Relaxed crystal structures

LuSc(BO3)2 (R-3), relaxed in HSE06:
{"group": "R-3", "cell": {"a": 4.836, "c": 15.809}, "sites": [["Lu", "3a", 0, 0, 0], ["Sc", "3b", 0, 0, 0.5], ["B", "6c", 0, 0, 0.2462], ["O", "18f", 0.0142, 0.291, 0.2472]]}

Lu2O2(O2) (C2/m), relaxed in HSE06:
{"group": "C2/m", "cell": {"a": 6.77, "b": 3.586, "c": 6.061, "beta": 95.65}, "sites": [["Lu", "4i", 0.1795, 0, 0.2278], ["O", "4i", 0.1458, 0, 0.8545], ["O", "4i", 0.5941, 0, 0.4536]]}

LuAl(BO3)2 (R-3), relaxed in HSE06:
{"group": "R-3", "cell": {"a": 4.67, "c": 15.106}, "sites": [["Lu", "3a", 0, 0, 0], ["Al", "3b", 0, 0, 0.5], ["B", "6c", 0, 0, 0.2386], ["O", "18f", 0.0231, 0.3927, 0.9083]]}
